Relaxed structures from a DFT study of gaseous AlCl2; name: aluminium dichloride

They can include metastable forms and fragments. An ion may have rearranged or come apart. Learned potentials proposed many of the starting structures.

The cation of AlCl2 (1 Al and 2 Cl atoms, charge +1, singlet), relaxed in ωB97X-D3(BJ):
3
pbc="F F F"
Al 0.003 0.002 0.001
Cl -0.082 1.036 -1.7
Cl 0.078 -1.038 1.699

The anion of AlCl2 (1 Al and 2 Cl atoms, charge -1, singlet), relaxed in ωB97X-D3(BJ):
3
pbc="F F F"
Al -0.897 0.365 0.219
Cl 0.437 0.68 -1.59
Cl 0.46 -1.045 1.371
